Relaxed structures: Ca2RhN2

Films of Ca2RhN2 with (001) faces were cut to different thicknesses. Each has the bulk's composition, and bare surfaces. Indices refer to the conventional cell of the ordered crystal (I4/mmm). The in-plane lattice was held at the bulk's, and all atoms relaxed.

Ca2RhN2 (I4/mmm), relaxed in optB88-vdW (CP2K):
{"group": "I4/mmm", "cell": {"a": 3.589, "c": 12.391}, "sites": [["Ca", "4e", 0, 0, 0.3489], ["N", "4e", 0, 0, 0.1521], ["Rh", "2a", 0, 0, 0]]}

The (001) surface of Ca2RhN2 (I4/mmm), 6.1 Å film, relaxed in r2SCAN (our DFT code):
5
Lattice="3.5816 0 0 0 3.5816 0 0 0 16.7047" pbc="T T F"
Ca 0 0 6.482
N 1.791 1.791 6.497
Rh 1.791 1.791 8.352
Ca 0 0 10.222
N 1.791 1.791 10.208

The (001) surface of Ca2RhN2 (I4/mmm), 6.1 Å film, relaxed in PBEsol (our DFT code):
5
Lattice="3.5437 0 0 0 3.5437 0 0 0 16.7047" pbc="T T F"
Ca 0 0 6.493
N 1.772 1.772 6.503
Rh 1.772 1.772 8.352
Ca 0 0 10.212
N 1.772 1.772 10.202

The (001) surface of Ca2RhN2 (I4/mmm), 6.1 Å film, relaxed in optB88-vdW (CP2K):
5
Lattice="3.5887 0 0 0 3.5887 0 0 0 16.7047" pbc="T T F"
Ca 0 0 6.461
N 1.794 1.794 6.467
Rh 1.794 1.794 8.352
Ca 0 0 10.244
N 1.794 1.794 10.238

The (001) surface of Ca2RhN2 (I4/mmm), 12.2 Å film, relaxed in r2SCAN (our DFT code):
10
Lattice="3.5816 0 0 0 3.5816 0 0 0 22.8282" pbc="T T F"
Ca 0 0 6.482
N 1.791 1.791 6.487
Rh 1.791 1.791 8.34
Ca 0 0 10.192
N 1.791 1.791 10.198
N 0 0 12.63
Ca 1.791 1.791 12.636
Rh 0 0 14.488
N 0 0 16.341
Ca 1.791 1.791 16.346

The (001) surface of Ca2RhN2 (I4/mmm), 12.2 Å film, relaxed in PBEsol (our DFT code):
10
Lattice="3.5437 0 0 0 3.5437 0 0 0 22.8282" pbc="T T F"
Ca 0 0 6.5
N 1.772 1.772 6.508
Rh 1.772 1.772 8.357
Ca 0 0 10.202
N 1.772 1.772 10.211
N 0 0 12.618
Ca 1.772 1.772 12.627
Rh 0 0 14.471
N 0 0 16.32
Ca 1.772 1.772 16.328

The (001) surface of Ca2RhN2 (I4/mmm), 12.2 Å film, relaxed in optB88-vdW (CP2K):
10
Lattice="3.5887 0 0 0 3.5887 0 0 0 22.8282" pbc="T T F"
Ca 0 0 6.43
N 1.794 1.794 6.434
Rh 1.794 1.794 8.318
Ca 0 0 10.189
N 1.794 1.794 10.205
N 0 0 12.623
Ca 1.794 1.794 12.64
Rh 0 0 14.51
N 0 0 16.394
Ca 1.794 1.794 16.398

The (001) surface of Ca2RhN2 (I4/mmm), 18.4 Å film, relaxed in r2SCAN (our DFT code):
15
Lattice="3.5816 0 0 0 3.5816 0 0 0 28.9518" pbc="T T F"
Ca 0 0 6.465
N 1.791 1.791 6.469
Rh 1.791 1.791 8.32
Ca 0 0 10.183
N 1.791 1.791 10.176
N 0 0 12.616
Ca 1.791 1.791 12.626
Rh 0 0 14.476
N 0 0 16.336
Ca 1.791 1.791 16.326
Ca 0 0 18.769
N 1.791 1.791 18.776
Rh 1.791 1.791 20.631
Ca 0 0 22.487
N 1.791 1.791 22.483

The (001) surface of Ca2RhN2 (I4/mmm), 18.4 Å film, relaxed in PBEsol (our DFT code):
15
Lattice="3.5437 0 0 0 3.5437 0 0 0 28.9518" pbc="T T F"
Ca 0 0 6.501
N 1.772 1.772 6.506
Rh 1.772 1.772 8.355
Ca 0 0 10.207
N 1.772 1.772 10.205
N 0 0 12.622
Ca 1.772 1.772 12.633
Rh 0 0 14.476
N 0 0 16.33
Ca 1.772 1.772 16.319
Ca 0 0 18.744
N 1.772 1.772 18.746
Rh 1.772 1.772 20.597
N 1.772 1.772 22.445
Ca 0 0 22.451

The (001) surface of Ca2RhN2 (I4/mmm), 18.4 Å film, relaxed in optB88-vdW (CP2K):
15
Lattice="3.5887 0 0 0 3.5887 0 0 0 28.9518" pbc="T T F"
Ca 0 0 6.402
N 1.794 1.794 6.405
Rh 1.794 1.794 8.287
Ca 0 0 10.161
N 1.794 1.794 10.171
N 0 0 12.589
Ca 1.794 1.794 12.611
Rh 0 0 14.476
Ca 1.794 1.794 16.341
N 0 0 16.363
Ca 0 0 18.791
N 1.794 1.794 18.781
Rh 1.794 1.794 20.665
Ca 0 0 22.55
N 1.794 1.794 22.547
